Relaxed structures: P-6m2 WN(10-10) on P63/mmc Ho(10-10)

12 cells of WN(10-10) on 5 of Ho(10-10), with [1-21-1] along [2-423]; the film is strained by +1.5% and −0.4% in the plane and −0.2% along its normal. The learned potential PET-MAD placed the film on the substrate, for up to three pairs of terminations. DFT then relaxed up to 6 Å on each side of the interface, with the rest of the substrate held and the rest of the film rigid, and the same atoms of each slab alone.

The interface (40 Ho, 60 N and 60 W atoms), relaxed in r2SCAN+rVV10:
160
Lattice="-7.1894 5.5438 0 -3.5947 -11.0875 0 0 0 35.84" pbc="T T F"
Ho -5.404 -6.931 6.658
Ho -8.999 -1.387 6.658
Ho -5.404 -1.387 6.658
Ho -1.809 -1.387 6.658
Ho -5.404 4.157 6.658
Ho -3.607 -9.707 7.781
Ho -7.202 -4.163 7.781
Ho -3.607 -4.163 7.781
Ho -7.202 1.381 7.781
Ho -3.607 1.381 7.781
Ho -7.195 -6.931 9.757
Ho -3.6 -6.931 9.757
Ho -7.195 -1.387 9.757
Ho -3.6 -1.388 9.757
Ho -7.195 4.156 9.757
Ho -8.991 -4.16 10.85
Ho -5.396 -4.16 10.85
Ho -1.802 -4.16 10.85
Ho -5.396 1.384 10.85
Ho -1.802 1.383 10.85
Ho -5.353 -6.97 12.999
Ho -8.952 -1.4 13.036
Ho -1.838 -1.375 13.039
Ho -8.961 -6.932 13.083
Ho -5.423 -1.385 13.158
Ho -7.166 -4.245 13.711
Ho -3.581 -9.752 13.772
Ho -3.593 -4.189 13.76
Ho -3.616 1.417 13.814
Ho -7.165 1.472 13.791
Ho -6.956 -6.849 16.257
Ho -3.604 -6.753 16.267
Ho -7.429 -1.096 16.256
Ho -3.529 -1.041 16.321
Ho -7.2 4.167 16.308
Ho -5.429 -3.797 16.443
Ho -5.257 -9.539 16.523
Ho -8.904 -4.081 16.465
Ho -1.925 -3.945 16.52
Ho -5.378 1.541 16.71
N -1.78 -1.235 18.194
N -6.293 -5.821 18.319
N -8.077 -2.181 18.294
N -7.162 0.557 18.27
N -3.604 2.543 18.271
N -4.479 -0.252 18.385
N -6.28 3.353 18.383
N -3.59 -6.763 18.471
N -8.999 -4.89 18.498
N -5.362 -3.107 18.507
N -4.519 -9.534 18.557
N -2.654 -4.001 18.557
W -5.416 -7.654 19.145
W -8.949 -0.335 19.14
W -8.091 -6.749 19.174
W -4.466 -4.932 19.226
W -7.183 -3.996 19.197
W -9.898 -3.06 19.226
W -3.554 -2.145 19.177
W -6.271 -1.244 19.165
W -7.212 5.239 19.18
W -2.706 0.636 19.253
W -8.057 2.458 19.251
W -5.382 1.549 19.385
N -5.87 -9.001 20.844
N -7.633 -5.37 20.843
N -6.729 -2.616 20.838
N -8.49 1.009 20.84
N -4.941 -6.307 20.859
N -10.321 -4.395 20.891
N -4.039 -3.593 20.891
N -9.421 -1.684 20.855
N -3.13 -0.831 20.852
N -5.834 0.072 20.872
N -4.934 3.022 20.876
N -7.637 3.927 20.855
W -4.052 -8.146 21.649
W -6.749 -7.215 21.637
W -9.443 -6.26 21.64
W -3.12 -5.385 21.647
W -5.836 -4.48 21.643
W -8.524 -3.51 21.644
W -2.209 -2.628 21.622
W -4.919 -1.732 21.638
W -7.615 -0.778 21.634
W -1.367 0.184 21.623
W -4.034 1.067 21.658
W -6.73 2.026 21.659
N -4.484 -9.541 23.285
N -3.585 -6.769 23.285
N -6.281 -5.845 23.285
N -8.977 -4.921 23.285
N -2.687 -3.997 23.285
N -5.383 -3.073 23.285
N -8.079 -2.149 23.285
N -1.788 -1.225 23.285
N -4.484 -0.301 23.285
N -7.18 0.623 23.285
N -3.585 2.471 23.285
N -6.281 3.395 23.285
W -5.382 -7.693 24.104
W -8.079 -6.769 24.104
W -4.484 -4.921 24.104
W -7.18 -3.997 24.104
W -9.876 -3.073 24.104
W -3.585 -2.149 24.104
W -6.281 -1.225 24.104
W -8.977 -0.301 24.104
W -2.686 0.623 24.104
W -5.383 1.547 24.104
W -8.079 2.471 24.104
W -7.18 5.243 24.104
N -5.832 -9.073 25.731
N -4.933 -6.301 25.731
N -7.629 -5.377 25.731
N -10.325 -4.453 25.731
N -4.035 -3.529 25.731
N -6.73 -2.605 25.731
N -9.427 -1.681 25.731
N -3.136 -0.757 25.731
N -5.832 0.167 25.731
N -8.528 1.091 25.731
N -4.933 2.938 25.731
N -7.629 3.862 25.731
W -4.037 -8.15 26.573
W -6.733 -7.226 26.573
W -9.429 -6.302 26.573
W -3.138 -5.378 26.573
W -5.834 -4.455 26.573
W -8.53 -3.531 26.573
W -2.239 -2.607 26.573
W -4.935 -1.683 26.573
W -7.631 -0.759 26.573
W -1.341 0.165 26.573
W -4.037 1.089 26.573
W -6.733 2.013 26.573
N -4.483 -9.536 28.224
N -3.585 -6.764 28.224
N -6.281 -5.84 28.224
N -8.977 -4.916 28.224
N -2.686 -3.992 28.224
N -5.382 -3.068 28.224
N -8.078 -2.144 28.224
N -1.787 -1.22 28.224
N -4.483 -0.296 28.224
N -7.179 0.628 28.224
N -3.585 2.476 28.224
N -6.281 3.4 28.224
W -5.382 -7.689 28.925
W -8.078 -6.766 28.925
W -4.483 -4.918 28.925
W -7.179 -3.994 28.925
W -9.875 -3.07 28.925
W -3.585 -2.146 28.925
W -6.281 -1.222 28.925
W -8.977 -0.298 28.925
W -2.686 0.626 28.925
W -5.382 1.55 28.925
W -8.078 2.474 28.925
W -7.179 5.246 28.925

The strained slab of P-6m2 WN(10-10) alone (60 N and 60 W atoms), relaxed in r2SCAN+rVV10:
120
Lattice="-7.1894 5.5438 0 -3.5947 -11.0875 0 0 0 24" pbc="T T F"
N -4.461 -9.515 6.771
N -3.562 -6.744 6.771
N -6.258 -5.82 6.771
N -8.954 -4.896 6.771
N -2.663 -3.972 6.772
N -5.359 -3.048 6.771
N -8.056 -2.124 6.771
N -1.765 -1.2 6.772
N -4.461 -0.276 6.772
N -7.157 0.648 6.772
N -3.562 2.496 6.771
N -6.258 3.42 6.772
W -5.357 -7.668 7.474
W -8.053 -6.744 7.474
W -4.458 -4.897 7.474
W -7.154 -3.973 7.474
W -9.85 -3.049 7.474
W -3.559 -2.125 7.474
W -6.255 -1.201 7.474
W -8.951 -0.277 7.474
W -2.66 0.647 7.474
W -5.356 1.571 7.474
W -8.052 2.495 7.474
W -7.154 5.267 7.474
N -5.81 -9.052 9.132
N -4.911 -6.281 9.132
N -7.607 -5.357 9.132
N -10.303 -4.433 9.132
N -4.012 -3.509 9.131
N -6.708 -2.585 9.132
N -9.404 -1.661 9.132
N -3.114 -0.737 9.131
N -5.81 0.187 9.131
N -8.506 1.111 9.131
N -4.911 2.959 9.131
N -7.607 3.883 9.131
W -4.013 -8.128 9.895
W -6.709 -7.203 9.895
W -9.405 -6.28 9.895
W -3.114 -5.356 9.895
W -5.81 -4.431 9.895
W -8.506 -3.508 9.895
W -2.216 -2.584 9.895
W -4.912 -1.66 9.895
W -7.608 -0.736 9.895
W -1.317 0.188 9.895
W -4.013 1.112 9.895
W -6.709 2.036 9.895
N -4.461 -9.517 11.557
N -3.562 -6.745 11.557
N -6.258 -5.821 11.557
N -8.954 -4.897 11.557
N -2.664 -3.973 11.557
N -5.36 -3.049 11.557
N -8.056 -2.125 11.557
N -1.765 -1.201 11.557
N -4.461 -0.277 11.557
N -7.157 0.646 11.557
N -3.562 2.494 11.557
N -6.258 3.418 11.557
W -5.36 -7.669 12.377
W -8.056 -6.745 12.377
W -4.461 -4.897 12.377
W -7.157 -3.973 12.377
W -9.853 -3.049 12.377
W -3.562 -2.125 12.377
W -6.258 -1.201 12.377
W -8.954 -0.277 12.377
W -2.664 0.647 12.377
W -5.36 1.571 12.377
W -8.056 2.494 12.377
W -7.157 5.266 12.377
N -5.809 -9.049 14.003
N -4.91 -6.277 14.003
N -7.606 -5.353 14.003
N -10.302 -4.429 14.003
N -4.012 -3.506 14.003
N -6.708 -2.582 14.003
N -9.404 -1.658 14.003
N -3.113 -0.734 14.003
N -5.809 0.19 14.003
N -8.505 1.114 14.003
N -4.91 2.962 14.003
N -7.606 3.886 14.003
W -4.014 -8.127 14.845
W -6.71 -7.203 14.845
W -9.406 -6.279 14.845
W -3.115 -5.355 14.845
W -5.811 -4.431 14.845
W -8.507 -3.507 14.845
W -2.216 -2.583 14.845
W -4.912 -1.659 14.845
W -7.609 -0.735 14.845
W -1.318 0.189 14.845
W -4.014 1.113 14.845
W -6.71 2.037 14.845
N -4.46 -9.512 16.496
N -3.562 -6.74 16.496
N -6.258 -5.816 16.496
N -8.954 -4.892 16.496
N -2.663 -3.968 16.496
N -5.359 -3.044 16.496
N -8.055 -2.12 16.496
N -1.764 -1.196 16.496
N -4.46 -0.272 16.496
N -7.156 0.652 16.496
N -3.562 2.499 16.496
N -6.258 3.423 16.496
W -5.359 -7.666 17.197
W -8.055 -6.742 17.197
W -4.461 -4.894 17.197
W -7.157 -3.97 17.197
W -9.853 -3.046 17.197
W -3.562 -2.122 17.197
W -6.258 -1.198 17.197
W -8.954 -0.274 17.197
W -2.663 0.65 17.197
W -5.359 1.574 17.197
W -8.055 2.498 17.197
W -7.157 5.27 17.197
